Relaxed structures: amorphous SiO2/HfO2 with an oxide layer of 50% B and 50% Ho

Each slab has the added oxide between SiO2 below and HfO2 above. Learned potentials melted, quenched and relaxed it. DFT then relaxed only its middle, for up to 12 steps.

A slab (B4Hf24Ho4O108Si24), relaxed in r2SCAN:
164
Lattice="10.5 0 0 0 10.5 0 0 0 29" pbc="T T F"
O 4.016 4.548 5.337
O 9.2 5.596 5.409
O 5.059 8.904 5.418
O 6.581 5.103 5.543
O 1.372 5.433 5.456
O 3.246 7.139 5.516
O 7.426 7.683 5.582
O 5.934 2.507 5.701
O 7.062 10.428 5.655
O 8.515 2.015 5.804
O 2.529 9.743 5.795
Si 2.9 5.617 5.924
O 0.161 3.307 5.977
Si 5.436 4.038 6.008
Si 7.759 6.128 5.991
O 0.315 0.647 6.107
Si 0.003 4.905 6.13
Si 3.629 8.592 6.088
Si 6.535 8.962 6.084
Si 7.073 1.446 6.234
Si 9.963 1.967 6.507
Si 1.467 10.311 6.88
O 2.956 5.472 7.55
O 5.168 4.098 7.624
O 7.894 6.068 7.602
O 0.84 8.974 7.598
O 10.377 5.223 7.729
O 3.792 8.636 7.724
O 6.391 8.9 7.723
O 7.075 1.338 7.853
O 2.117 0.875 7.954
O 9.82 1.981 8.127
O 5.305 6.587 8.083
Si 4.356 5.309 8.348
O 4.625 1.343 8.432
Si 5.158 8.145 8.465
Si 9.157 5.873 8.582
O 9.64 7.41 8.912
Si 10.481 8.76 8.966
Si 3.233 0.903 9.106
Si 6.063 1.479 9.113
O 9.577 10.099 9.119
Si 9.833 1.148 9.505
O 4.157 5.146 9.921
O 6.176 2.797 10.028
O 8.69 5.291 10.031
O 5.652 8.292 9.99
O 3.228 10.022 9.975
O 2.84 2.149 10.062
O 5.982 0.295 10.212
O 0.905 8.758 10.286
O 0.653 1.332 10.444
O 8.658 1.598 10.521
O 3.034 7.406 10.66
B 1.756 2.019 10.875
Si 2.413 8.907 10.871
Si 6.314 9.426 10.965
Si 3.659 6.017 11.196
O 7.841 9.785 11.469
Si 6.138 3.003 11.645
Si 8.156 5.429 11.591
Si 8.179 0.838 11.884
O 7.023 4.315 11.898
O 2.664 5.003 11.979
O 7.392 6.849 11.96
O 1.877 2.506 12.134
O 4.61 3.128 12.181
O 4.842 6.344 12.222
O 5.662 8.895 12.35
O 6.906 1.741 12.408
O 2.308 9.366 12.385
Si 3.083 3.54 12.604
O 9.38 5.229 12.626
Si 6.014 7.336 12.722
O 9.268 0.772 13.089
Ho 0.548 9.714 13.504
O 10.14 7.901 13.817
O 2.925 3.577 14.183
Hf 9.918 6.102 14.338
O 6.022 7.33 14.318
Ho 8.878 1.596 15.131
O 6.393 3.93 15.1
O 0.001 0.237 15.481
O 1.112 5.852 15.517
O 8.371 6.177 15.472
O 1.772 9.164 15.472
O 4.159 6.013 15.582
Hf 6.434 5.89 15.721
Hf 2.788 4.647 15.815
Ho 4.094 8.225 15.9
O 9.626 3.326 16.018
O 5.12 10.087 16.003
O 6.96 1.111 16.171
B 0.809 9.85 16.176
B 6.18 0.021 16.653
Hf 5.886 2.914 16.677
O 3.951 3.117 16.814
B 0 3.8 16.949
O 1.279 3.25 17.016
O 5.952 7.483 17.07
O 6.306 4.733 17.469
Ho 1.081 7.124 17.482
O 0.517 9.528 17.472
O 10.161 4.868 17.781
O 2.728 5.242 17.829
O 3.031 8.224 17.892
O 6.498 10.047 17.94
Hf 2.668 2.979 18.535
O 9.711 7.572 18.538
O 2.937 1.026 18.666
O 6.367 2.359 18.691
O 8.924 0.763 18.905
Hf 6.306 7.874 18.959
Hf 9.867 9.485 19.188
O 7.612 6.347 19.32
Hf 2.999 9.709 19.276
Hf 6.395 4.624 19.433
Hf 7.107 0.675 19.48
Hf 9.618 5.678 19.491
O 1.179 6.442 19.62
O 5.012 6.437 19.561
Hf 3.08 5.789 19.663
O 4.356 3.91 19.783
O 1.501 3.735 19.913
O 4.821 9.134 19.917
O 7.928 9.079 19.909
O 8.266 3.994 19.955
O 1.2 9.216 19.982
O 9.945 5.078 21.55
O 2.944 5.078 21.551
O 6.446 5.079 21.551
O 2.943 10.33 21.563
O 6.446 10.329 21.561
O 9.943 10.33 21.566
O 2.945 2.549 21.75
O 6.442 2.55 21.751
O 9.943 2.551 21.752
O 2.944 7.804 21.755
O 6.443 7.803 21.754
O 9.944 7.803 21.756
Hf 1.194 3.664 22.032
Hf 4.694 3.663 22.034
Hf 8.193 3.665 22.033
Hf 1.194 8.918 22.047
Hf 4.695 8.916 22.045
Hf 8.194 8.917 22.046
Hf 2.944 1.081 23.145
Hf 6.443 1.079 23.144
Hf 9.942 1.083 23.146
Hf 2.943 6.326 23.137
Hf 6.443 6.326 23.137
Hf 9.943 6.325 23.137
O 1.193 5.03 23.507
O 4.695 5.03 23.508
O 8.196 5.031 23.507
O 1.195 10.284 23.522
O 4.698 10.282 23.519
O 8.192 10.284 23.522
O 1.194 2.226 23.562
O 4.692 2.224 23.565
O 8.191 2.226 23.563
O 1.194 7.47 23.566
O 4.692 7.47 23.567
O 8.191 7.471 23.566

A slab (B4Hf24Ho4O108Si24), relaxed in r2SCAN:
164
Lattice="10.5 0 0 0 10.5 0 0 0 29" pbc="T T F"
O 6.726 3.791 5.284
O 4.233 2.712 5.354
O 1.91 1.123 5.744
O 9.252 4.657 5.78
O 4.84 5.424 5.948
Si 5.255 3.833 5.969
O 0.233 6.815 6.097
O 0.331 9.541 6.119
Si 3.357 1.663 6.27
Si 7.985 3.82 6.312
O 4.16 0.255 6.498
O 8.288 2.269 6.631
O 8.543 8.26 6.573
Si 10.364 5.351 6.736
Si 10.164 8.204 6.732
Si 1.011 0.326 6.845
O 1.026 4.237 6.878
O 6.202 9.382 6.972
O 4.175 7.852 7.104
Si 4.406 6.244 7.314
Si 4.647 9.438 7.351
O 10.489 1.35 7.55
O 2.946 2.609 7.551
O 5.408 3.419 7.566
Si 7.622 9.087 7.626
O 7.623 4.59 7.702
O 3.037 5.492 7.704
Si 8.918 1.454 7.869
Si 2.288 4.052 7.88
O 8.337 10.475 7.962
O 1.908 10.267 8.069
O 9.9 5.67 8.268
O 10.433 8.205 8.346
O 5.475 5.844 8.522
Si 6.268 4.406 8.555
O 4.267 9.809 8.892
O 7.386 8.302 9.011
O 8.599 2.178 9.266
Si 10.288 6.881 9.274
Si 2.791 10.404 9.432
O 1.869 4.033 9.451
O 1.244 6.584 9.94
O 6.656 3.831 10.003
O 3.488 1.168 10.216
O 6.274 1.339 10.415
Si 7.456 2.458 10.389
O 9.141 7.013 10.41
Si 8.225 8.356 10.417
O 9.312 9.569 10.497
O 1.628 9.895 10.474
Si 1.771 5.184 10.592
Si 4.845 0.957 11.105
Si 0.206 9.941 11.269
O 3.181 5.296 11.356
O 4.961 9.906 11.524
O 0.567 4.804 11.615
O 4.739 7.326 11.631
O 7.178 8.421 11.646
O 8.247 2.546 11.808
O 10.39 0.906 11.865
Si 5.624 8.576 12.088
Si 4.352 5.898 12.322
O 0.335 8.84 12.45
O 4.635 1.794 12.452
O 5.654 5.014 12.564
Si 9.416 1.842 12.741
Si 0.178 4.564 13.14
O 10.386 2.973 13.362
B 1.287 8.779 13.418
O 2.29 9.632 13.612
O 5.479 8.71 13.737
O 9.376 5.242 13.849
O 3.705 6.191 13.814
O 8.712 1.171 14.032
Si 4.782 2.123 14.009
Ho 7.091 4.934 14.139
O 6.285 2.721 14.239
O 1.347 4.84 14.225
O 1.118 7.682 14.28
O 3.617 3.18 14.356
O 6.884 6.971 14.701
B 5.876 7.807 14.731
O 4.68 0.871 15.033
Hf 3.229 4.858 15.162
Ho 3.581 9.622 15.238
Hf 7.577 1.887 15.495
B 1.337 7.65 15.59
O 8.261 3.726 15.803
O 5.025 7.952 15.845
Ho 10.284 4.551 15.883
O 5.252 4.758 15.906
O 1.184 6.466 16.311
O 7.253 0.136 16.44
O 1.593 8.728 16.43
O 1.781 1.277 16.46
O 1.833 3.689 16.459
B 2.375 2.483 16.754
O 6.14 2.339 17.203
O 9.646 2.026 17.524
O 3.512 2.481 17.598
O 9.608 5.896 17.626
Hf 0.425 0.534 17.745
O 9.904 9.305 17.737
O 4.139 9.521 17.67
Hf 5.927 0.416 17.792
Hf 5.653 4.21 17.752
O 3.956 5.854 17.795
Hf 5.379 7.502 17.774
Hf 0.348 7.538 17.905
O 6.721 6.09 18.19
O 6.611 8.913 18.375
O 7.437 3.868 18.879
O 2.012 0.569 19.073
O 1.955 7.581 19.101
O 7.342 0.857 19.192
Hf 8.508 5.595 19.226
Hf 8.695 2.348 19.266
O 2.051 4.108 19.383
Ho 8.39 9.443 19.38
Hf 3.251 9.454 19.409
Hf 3.054 2.428 19.524
Hf 3.044 5.788 19.51
O 4.525 0.601 19.741
O 9.971 0.646 19.704
O 4.613 4.025 19.68
O 9.589 7.469 19.672
O 4.479 7.636 19.719
O 9.772 4.086 19.783
O 1.257 2.346 21.323
O 6.507 2.349 21.323
O 1.254 5.837 21.325
O 6.506 5.839 21.325
O 1.253 9.337 21.321
O 6.503 9.342 21.319
O 3.979 2.339 21.523
O 9.228 2.34 21.517
O 3.977 5.837 21.524
O 9.227 5.839 21.521
O 3.974 9.335 21.517
O 9.226 9.341 21.511
Hf 5.088 0.587 21.805
Hf 10.34 0.59 21.803
Hf 5.094 4.089 21.811
Hf 10.343 4.09 21.807
Hf 5.089 7.587 21.807
Hf 10.34 7.589 21.804
Hf 2.505 2.336 22.91
Hf 7.755 2.338 22.907
Hf 2.503 5.834 22.912
Hf 7.755 5.839 22.91
Hf 2.502 9.333 22.908
Hf 7.754 9.339 22.903
O 1.206 0.591 23.277
O 3.647 0.581 23.33
O 6.458 0.593 23.276
O 8.899 0.587 23.328
O 1.21 4.089 23.285
O 3.652 4.085 23.337
O 6.461 4.092 23.286
O 8.902 4.088 23.331
O 1.206 7.586 23.28
O 3.648 7.586 23.335
O 6.458 7.594 23.278
O 8.899 7.592 23.329

A slab (B4Hf24Ho4O108Si24), relaxed in r2SCAN:
164
Lattice="10.5 0 0 0 10.5 0 0 0 29" pbc="T T F"
O 2.177 1.953 5.027
O 4.917 3.121 5.289
O 10.025 1.533 5.445
O 7.594 2.522 5.541
O 1.139 9.95 5.547
O 7.888 10.375 5.674
Si 1.027 1.058 5.805
Si 3.613 2.255 5.8
O 4.228 0.771 5.974
Si 8.544 1.323 6.09
Si 6.32 3.353 6.126
O 6.665 4.953 6.133
O 7.317 7.693 6.071
O 0.892 7.412 6.285
O 9.104 5.886 6.406
O 3.289 8.769 6.425
O 0.946 4.78 6.628
Si 1.653 8.799 6.594
Si 7.544 6.204 6.713
Si 7.343 9.203 6.674
Si 0.102 6.146 6.935
Si 4.272 9.977 6.943
O 3.107 3.1 7.1
O 5.803 9.532 7.066
O 1.308 1.248 7.41
O 6.145 2.661 7.604
Si 2.081 4.221 7.635
O 8.712 1.345 7.734
O 3.034 5.487 7.991
O 8.376 9.32 7.954
O 1.35 9.315 8.136
O 3.615 0.023 8.328
O 7.179 6.339 8.292
Si 2.012 0.276 8.522
O 10.498 6.438 8.515
Si 8.544 0.18 8.858
Si 6.387 2.106 9.117
O 1.294 4.091 9.065
O 6.989 0.595 9.293
O 5.197 5.174 9.381
Si 3.645 5.625 9.495
O 9.42 4.264 9.606
Si 0.205 5.235 9.61
Si 6.481 6.087 9.729
O 4.965 2.218 9.886
O 1.628 0.724 9.985
O 3.421 7.175 9.96
O 9.566 0.144 10.066
O 7.354 2.945 10.091
O 5.89 7.341 10.554
Si 8.3 4.05 10.715
O 3.117 4.794 10.787
O 7.477 5.438 10.829
Si 0.473 0.071 10.909
O 0.35 6.01 10.997
Si 4.423 7.837 11.036
O 4.429 9.454 10.976
O 0.796 9.103 11.386
Si 4.73 2.161 11.477
O 6.752 9.482 11.503
B 5.517 10.101 11.47
O 3.129 2.295 11.677
O 5.395 0.813 12.045
Si 2.653 3.819 11.969
O 0.391 1.113 12.156
O 8.925 3.629 12.157
O 1.077 3.841 12.166
Ho 0.072 7.486 12.433
O 5.353 3.315 12.465
O 4.064 7.44 12.585
B 7.274 9.064 12.653
O 8.581 8.634 12.793
Si 10.248 3.867 13.049
O 3.362 4.179 13.414
B 4.628 3.643 13.607
Si 0.646 1.124 13.739
O 10.098 5.308 13.827
O 1.704 7.624 13.947
O 6.646 9.32 13.876
Si 3.33 7.551 14.036
O 0.012 2.639 14.146
O 0.025 10.165 14.212
Hf 8.591 9.745 14.601
O 1.968 1.078 14.653
O 8.333 1.143 14.837
O 5.081 3.347 14.847
O 3.627 8.97 14.872
O 3.865 6.445 15.081
O 7.618 5.734 15.521
O 9.785 7.993 15.502
Ho 1.502 9.243 15.64
Hf 9.507 5.762 15.693
Ho 5.553 9.208 15.865
O 7.702 8.934 16.246
Ho 1.59 2.612 16.282
O 9.768 3.952 16.398
Hf 8.614 2.249 16.472
O 6.607 1.175 16.694
O 10.41 1.259 16.701
Hf 5.297 2.808 16.724
O 2.102 4.619 16.66
B 8.934 8.301 16.68
O 3.581 1.702 16.845
Hf 3.342 6.005 16.958
O 7.197 3.657 17.2
O 5.4 7.361 17.247
O 1.962 7.524 17.179
Hf 6.748 5.662 17.348
O 4.932 4.726 17.398
O 8.685 7.012 17.416
O 9.598 9.212 17.58
O 1.804 10.01 17.825
O 5.092 9.92 17.94
O 8.637 1.483 18.495
Hf 0.066 0.473 18.573
Hf 6.79 0.532 18.627
Hf 3.408 0.619 18.573
O 1.652 1.92 18.739
O 5.244 1.951 18.824
Hf 1.789 8.063 19.132
O 3.494 6.554 19.22
Hf 9.027 7.973 19.235
Hf 5.211 8.086 19.161
O 6.903 6.352 19.313
O 7.128 9.091 19.293
O 0.039 6.586 19.41
O 3.469 9.147 19.596
O 0.106 9.206 19.753
O 3.477 3.832 20.275
O 7.003 3.789 20.301
O 10.457 3.821 20.258
O 3.45 1.307 20.516
O 7.014 1.283 20.532
O 10.381 1.32 20.509
Hf 1.717 2.843 20.685
Hf 5.224 2.861 20.738
Hf 8.742 2.839 20.769
O 1.721 7.262 21.11
O 5.223 7.261 21.105
O 8.736 7.258 21.109
Hf 3.493 5.728 21.307
Hf 6.998 5.726 21.307
Hf 10.493 5.725 21.309
O 1.742 4.739 21.806
O 5.243 4.742 21.804
O 8.742 4.735 21.814
O 1.726 9.833 21.787
O 5.232 9.834 21.775
O 8.726 9.829 21.79
Hf 3.473 0.434 22.324
Hf 6.974 0.433 22.336
Hf 10.472 0.431 22.334
O 1.732 1.769 22.489
O 5.23 1.769 22.491
O 8.733 1.765 22.507
Hf 1.729 8.165 22.916
Hf 5.23 8.17 22.91
Hf 8.732 8.161 22.917
O 3.482 6.914 23.048
O 6.983 6.916 23.045
O 10.483 6.91 23.054
O 3.485 9.356 23.627
O 6.972 9.354 23.636
O 10.478 9.351 23.636

A slab (B4Hf24Ho4O108Si24), relaxed in r2SCAN:
164
Lattice="10.5 0 0 0 10.5 0 0 0 29" pbc="T T F"
O 4.544 0.043 5.443
O 7.251 0.693 5.359
O 0.292 7.362 5.39
O 1.915 9.595 5.515
O 9.718 9.804 5.475
O 3.735 7.748 5.584
O 5.562 2.706 5.833
O 0.119 4.393 5.808
Si 5.759 1.071 5.996
Si 0.486 8.895 5.96
Si 3.477 9.357 5.965
Si 8.717 0.44 6.091
O 9.642 1.796 6.09
O 4.323 5.068 6.09
Si 0.344 5.976 6.287
Si 3.5 6.407 6.546
Si 5.507 4.121 6.705
Si 10.071 3.192 6.802
O 6.832 5.11 6.837
O 1.92 6.02 6.764
O 9.479 6.137 7.216
O 5.866 0.78 7.593
O 8.721 3.647 7.567
O 0.529 8.757 7.594
O 3.595 9.379 7.594
O 8.28 10.356 7.563
Si 8.234 5.179 7.704
O 0.654 3.058 8.018
O 4.152 6.838 7.973
O 6.113 8.684 7.979
O 5.189 3.599 8.213
Si 6.819 10.139 8.246
Si 4.563 8.34 8.398
O 0.574 0.648 8.59
Si 0.458 9.596 8.966
O 7.93 5.884 9.061
Si 0.845 2.065 9.237
O 2.357 2.42 9.626
O 9.617 8.884 9.653
Si 5.151 3.96 9.841
O 4.328 8.697 9.927
O 6.939 10.337 9.868
O 3.695 4.672 10.089
O 1.533 9.461 10.229
O 10.311 2.297 10.471
Si 2.491 3.729 10.604
O 6.26 4.928 10.59
Si 7.783 5.51 10.594
O 1.077 4.52 10.74
O 5.177 2.606 10.755
O 8.838 4.389 11.055
Si 9.275 8.18 11.096
Si 10.266 3.699 11.308
O 8.249 6.911 11.264
Si 4.287 9.412 11.353
O 3.932 0.475 11.549
Si 7.087 10.131 11.492
O 0.234 7.805 11.737
Si 1.423 8.961 11.802
O 8.448 9.328 11.89
Si 4.218 2.029 11.954
O 2.884 2.95 11.951
O 5.772 9.214 11.976
O 3.076 8.535 12.11
O 7.189 0.959 12.37
O 0.049 3.484 12.86
O 1.075 9.853 13.058
O 4.654 2.254 13.513
B 9.908 3.263 14.038
O 8.546 3.042 14.061
Hf 7.899 1.043 14.277
O 2.71 4.146 14.301
Ho 3.502 8.057 14.348
Si 3.969 3.273 14.654
O 7.433 6.25 14.748
B 8.792 6.582 14.75
O 1.618 7.403 14.763
O 8.956 7.98 14.81
O 6.795 9.903 14.788
O 9.694 5.616 14.861
O 5.158 4.419 15.01
Ho 0.277 9.161 14.992
O 3.789 9.938 15.102
O 9.643 0.674 15.206
O 0.131 3.171 15.178
O 6.654 1.974 15.494
Ho 1.311 5.223 15.528
O 5.149 7.09 15.504
Ho 7.441 4.169 15.639
Hf 6.968 8.096 15.774
Hf 5.24 0.457 15.918
O 3.807 2.272 15.957
Si 4.753 5.61 16.135
O 3.254 5.676 16.583
Hf 10.151 2.118 16.873
O 0.84 8.697 17.134
O 5.951 9.392 17.107
O 7.972 7.258 17.244
O 8.788 3.764 17.306
O 5.774 5.117 17.308
O 1.404 3.501 17.375
O 1.22 0.887 17.512
O 8.712 0.985 17.646
O 0.935 6.243 17.628
O 4.662 0.879 17.819
B 1.146 7.566 17.809
Hf 2.947 1.975 17.885
Hf 1.361 4.65 19.029
O 1.877 7.947 18.995
O 4.2 8.133 19.014
O 3.364 3.563 19.056
Hf 8.337 7.327 19.119
Hf 5.269 9.838 19.061
Hf 1.105 10.001 19.073
Hf 5.264 4.559 19.233
B 3.146 7.372 19.202
O 9.719 8.798 19.159
Hf 8.393 10.422 19.241
O 6.688 3.33 19.33
Hf 8.592 4.076 19.33
O 10.387 3.317 19.428
O 7.028 8.793 19.373
O 2.861 0.543 19.535
O 9.808 5.841 19.635
O 3.148 6.062 19.641
O 6.841 5.917 19.718
O 6.613 0.719 19.782
O 10.207 0.701 19.813
O 1.402 4.694 21.37
O 4.901 4.692 21.368
O 8.398 4.694 21.371
O 1.403 9.944 21.367
O 4.9 9.941 21.369
O 8.399 9.944 21.366
O 1.402 1.971 21.563
O 4.9 1.968 21.563
O 8.4 1.97 21.562
O 1.4 7.219 21.561
O 4.9 7.216 21.562
O 8.4 7.218 21.562
Hf 10.15 0.856 21.849
Hf 3.15 0.853 21.854
Hf 6.65 0.853 21.853
Hf 3.149 6.103 21.851
Hf 6.649 6.103 21.854
Hf 10.149 6.104 21.854
Hf 1.401 8.689 22.95
Hf 8.4 8.689 22.949
Hf 1.402 3.439 22.954
Hf 4.901 3.438 22.951
Hf 8.4 3.439 22.953
Hf 4.901 8.687 22.952
O 3.151 4.73 23.324
O 6.648 4.73 23.326
O 10.15 4.732 23.326
O 3.15 9.98 23.326
O 6.651 9.98 23.325
O 10.149 9.982 23.319
O 3.15 2.289 23.38
O 6.651 2.289 23.379
O 10.15 2.291 23.378
O 3.149 7.539 23.376
O 6.65 7.539 23.378
O 10.15 7.542 23.377

A slab (B4Hf24Ho4O108Si24), relaxed in r2SCAN:
164
Lattice="10.5 0 0 0 10.5 0 0 0 29" pbc="T T F"
O 6.674 5.241 5.25
O 9.338 4.465 5.39
O 5.724 2.921 5.494
O 8.583 6.984 5.479
O 5.652 0.36 5.623
O 3.814 4.537 5.705
O 0.122 8.522 5.721
O 7.84 9.416 5.718
O 0.932 2.723 5.766
Si 5.435 4.437 5.948
Si 8.158 5.497 5.879
O 5.369 8.294 5.87
O 1.144 0.239 5.964
O 3.397 1.702 6.057
O 3.029 6.829 6.086
Si 9.041 8.372 6.135
Si 5.002 1.686 6.24
Si 0.051 3.935 6.344
Si 6.322 9.556 6.284
Si 1.845 1.586 6.467
O 1.177 5.092 6.566
O 2.973 9.179 6.611
Si 1.333 9.261 6.568
Si 2.759 5.348 6.667
Si 4.019 7.942 6.702
O 5.596 4.886 7.511
O 8.157 5.403 7.507
O 9.838 3.473 7.739
O 5.412 1.902 7.785
O 8.956 8.503 7.757
O 6.14 9.698 7.901
O 1.737 1.59 8.086
O 4.577 7.365 8.138
O 0.969 8.95 8.125
O 3.217 5.222 8.25
Si 8.679 4.283 8.557
Si 4.744 5.787 8.564
O 9.903 0.354 8.819
Si 9.995 9.21 8.77
O 7.448 3.324 9.015
Si 6.107 2.394 9.161
Si 0.747 1.168 9.294
Si 5.904 10.029 9.455
O 4.287 9.983 9.719
O 9.555 4.894 9.76
O 6.503 0.992 9.862
O 4.922 3.091 10.051
O 5.172 5.803 10.102
O 1.754 0.283 10.25
O 0.203 2.328 10.278
O 9.919 8.64 10.262
O 6.68 9.007 10.411
O 7.68 6.277 10.647
O 2.301 3.196 10.793
Si 3.215 10.424 10.832
Si 9.006 5.477 11.15
Si 3.814 2.851 11.219
B 1.094 2.697 11.258
Si 6.221 6.059 11.313
O 3.881 1.231 11.608
O 10.001 6.538 11.835
Si 9.79 8.145 11.794
Si 6.748 8.76 12.03
O 2.972 9.302 11.958
O 8.657 4.26 12.151
O 6.351 4.759 12.237
O 5.922 7.352 12.229
B 7.358 3.817 12.38
O 8.348 8.581 12.383
O 0.816 2.443 12.558
O 4.155 3.545 12.61
O 7.073 2.551 12.676
O 0.478 8.754 12.718
O 6.063 9.89 12.906
Si 1.971 9.157 13.22
Ho 5.593 1.372 13.498
O 1.754 0.051 14.034
Hf 0.123 1.32 14.041
O 2.04 5.377 14.044
O 2.751 8.152 14.222
Hf 3.623 4.147 14.433
O 9.119 0.009 14.766
O 8.948 2.325 14.837
O 3.979 2.157 14.858
B 8.279 1.119 14.974
O 5.173 5.106 15.041
O 6.966 0.877 15.264
O 10.132 4.999 15.336
Si 1.213 5.472 15.424
O 7.464 7.307 15.533
B 3.095 8.206 15.538
O 0.991 1.943 15.654
Ho 2.792 0.9 16.084
O 2.26 4.39 16.245
O 3.677 7.116 16.17
Hf 5.718 6.461 16.381
O 0.958 6.808 16.355
O 2.834 9.229 16.401
Ho 7.55 9.418 16.379
Hf 9.003 6.413 16.565
Ho 10.008 3.087 16.749
O 5.842 8.439 17.312
O 8.842 1.47 17.508
O 7.19 5.582 17.468
O 9.066 8.239 17.502
O 3.708 2.011 17.732
O 9.572 4.981 17.808
Hf 2.433 7.429 17.934
O 4.655 5.246 17.953
Hf 2.914 3.92 18.209
O 1.058 3.26 18.505
O 1.214 8.744 18.669
O 1.882 5.686 18.842
O 6.504 0.259 18.857
O 6.549 2.958 19.229
Hf 4.931 1.573 19.323
Hf 8.147 1.579 19.27
Hf 6.133 5.066 19.257
O 3.843 7.612 19.299
Hf 9.949 8.593 19.342
Hf 5.488 8.685 19.338
Hf 0.065 4.827 19.461
O 6.462 6.949 19.703
O 9.183 3.307 19.894
O 3.957 3.386 19.882
O 9.573 6.722 19.877
O 4.152 10.311 19.866
O 9.065 10.315 19.875
O 0.02 1.582 21.51
O 5.268 1.574 21.506
O 0.014 5.091 21.507
O 5.263 5.077 21.501
O 0.022 8.596 21.518
O 5.27 8.572 21.509
O 2.739 1.58 21.703
O 7.989 1.581 21.706
O 2.733 5.08 21.694
O 7.986 5.086 21.701
O 2.74 8.583 21.706
O 7.992 8.585 21.713
Hf 3.85 3.331 21.983
Hf 9.099 3.335 21.987
Hf 3.853 6.829 21.984
Hf 9.104 6.835 21.997
Hf 3.855 10.331 21.989
Hf 9.108 10.335 22.001
Hf 1.266 1.584 23.095
Hf 6.515 1.578 23.094
Hf 1.265 5.083 23.09
Hf 6.511 5.079 23.089
Hf 1.271 8.585 23.101
Hf 6.516 8.578 23.097
O 2.409 3.334 23.513
O 5.214 3.33 23.46
O 7.656 3.331 23.512
O 10.465 3.342 23.461
O 2.415 6.829 23.512
O 5.218 6.823 23.463
O 7.661 6.828 23.522
O 10.473 6.839 23.471
O 2.415 10.335 23.518
O 5.22 10.327 23.467
O 7.661 10.332 23.524
O 10.471 10.343 23.482

A slab (B4Hf24Ho4O108Si24), relaxed in r2SCAN:
164
Lattice="10.5 0 0 0 10.5 0 0 0 29" pbc="T T F"
O 9.456 5.36 5.295
O 6.75 5.894 5.316
O 4.896 7.964 5.29
O 4.37 0.25 5.591
O 0.571 7.324 5.591
O 1.628 4.806 5.677
O 4.18 5.397 5.748
O 2.514 9.02 5.692
Si 5.356 6.507 5.91
O 3.513 2.834 6.036
Si 0.357 5.767 6.03
Si 4.083 9.208 6.015
O 0.042 10.028 6.045
O 6.089 2.103 6.057
Si 8.049 5.33 6.121
Si 3.06 4.377 6.349
Si 1.043 8.726 6.251
Si 4.574 1.642 6.409
O 7.927 3.803 6.63
O 8.487 1.21 6.827
Si 7.349 2.369 7.038
Si 9.803 0.37 7.249
O 8.207 6.273 7.442
O 5.62 6.753 7.492
O 4.476 9.098 7.596
O 0.142 5.611 7.651
O 1.114 8.47 7.843
O 4.504 1.344 8.014
O 0.369 1.413 7.953
O 2.906 4.525 7.973
Si 4.758 7.742 8.43
O 9.441 9.755 8.377
O 6.78 2.412 8.574
Si 9.351 6.058 8.556
O 3.315 7.041 8.596
Si 5.219 2.562 9.008
O 4.997 4.215 8.986
Si 3.72 5.346 9.044
Si 0.017 8.71 9.001
O 9.678 7.408 9.366
Si 0.169 1.924 9.486
O 0.403 3.505 9.619
O 8.953 5.083 9.774
O 9.128 1.58 9.942
O 5.381 7.88 9.922
O 0.858 9.157 10.291
O 4.918 2.096 10.51
O 3.338 5.376 10.588
O 1.132 1.358 10.686
Si 10.039 4.342 10.714
O 5.582 10.152 10.975
Si 4.929 8.716 11.253
O 3.294 8.707 11.371
Si 8.655 1.875 11.482
O 0.624 5.249 11.491
Si 5.57 1.135 11.629
Si 1.704 8.872 11.63
O 7.119 1.635 11.829
O 9.2 3.404 11.752
Si 3.959 5.091 12.062
Si 0.729 1.031 12.223
O 5.456 5.694 12.185
O 9.603 0.896 12.392
O 0.995 7.645 12.419
O 3.829 3.611 12.536
O 1.425 10.126 12.605
Si 1.281 6.082 12.71
O 5.528 8.206 12.699
O 4.754 0.991 13.012
O 2.906 6.031 12.97
Si 6.123 6.731 13.26
O 1.181 1.988 13.44
O 7.711 6.725 13.371
O 0.506 5.647 14.046
Ho 3.237 2.392 14.108
O 5.423 6.422 14.706
Ho 9.278 7.021 14.754
Ho 5.134 10.292 14.847
O 2.765 4.462 15.133
O 7.211 10.3 15.066
O 2.652 10.385 15.092
O 9.464 9.363 15.153
Ho 0.391 0.744 15.328
B 8.095 9.357 15.393
Hf 3.577 6.194 15.535
O 4.739 1.808 15.607
O 9.818 2.668 15.643
O 6.392 3.511 15.62
Hf 0.702 4.2 15.627
O 9.36 5.191 15.883
O 2.065 7.421 15.852
O 7.614 8.103 15.897
O 1.897 2.341 16.115
O 4.57 8.436 16.069
B 5.378 2.857 16.203
Hf 8.176 3.632 16.507
Hf 2.677 9.156 16.607
Hf 6.125 7.335 17.059
O 7.655 1.795 17.285
O 1.023 10.335 17.308
O 4.726 3.228 17.399
O 1.058 4.911 17.413
O 7.094 5.453 17.355
O 4.441 5.996 17.354
O 3.949 0.221 17.543
Hf 2.989 2.065 17.753
O 8.707 7.303 18.459
O 5.84 8.622 18.488
O 1.013 2.291 18.629
O 8.948 3.719 18.559
O 0.605 7.803 18.748
O 2.819 8.532 18.795
B 9.937 7.075 18.898
Hf 4.807 4.681 18.981
Hf 7.707 1.972 19.148
B 1.954 7.487 19.082
Hf 0.802 0.356 19.192
O 3.009 3.7 19.154
Hf 1.042 4.278 19.214
Hf 7.902 5.387 19.175
Hf 4.633 9.927 19.251
O 6.481 3.628 19.371
O 2.339 6.277 19.61
O 2.753 0.773 19.684
O 6.065 0.822 19.691
O 9.484 0.96 19.721
O 9.982 5.892 19.704
O 6.072 6.149 19.731
O 0.904 4.816 21.362
O 4.411 4.817 21.364
O 7.905 4.813 21.366
O 0.904 10.066 21.362
O 4.414 10.066 21.363
O 7.905 10.064 21.366
O 0.904 2.089 21.555
O 4.406 2.091 21.556
O 7.903 2.089 21.562
O 0.906 7.34 21.554
O 4.408 7.341 21.558
O 7.907 7.339 21.56
Hf 2.656 0.977 21.846
Hf 9.654 0.974 21.848
Hf 2.657 6.226 21.846
Hf 6.157 6.224 21.849
Hf 9.655 6.225 21.847
Hf 6.155 0.973 21.851
Hf 0.905 3.56 22.944
Hf 4.406 3.56 22.946
Hf 7.905 3.56 22.949
Hf 0.908 8.81 22.944
Hf 4.41 8.81 22.946
Hf 7.908 8.809 22.949
O 2.655 4.853 23.316
O 6.155 4.85 23.323
O 9.654 4.852 23.32
O 2.657 10.103 23.314
O 6.156 10.1 23.325
O 9.656 10.102 23.321
O 2.654 2.412 23.37
O 6.153 2.41 23.376
O 9.656 2.412 23.373
O 2.657 7.662 23.371
O 6.157 7.659 23.375
O 9.659 7.662 23.372
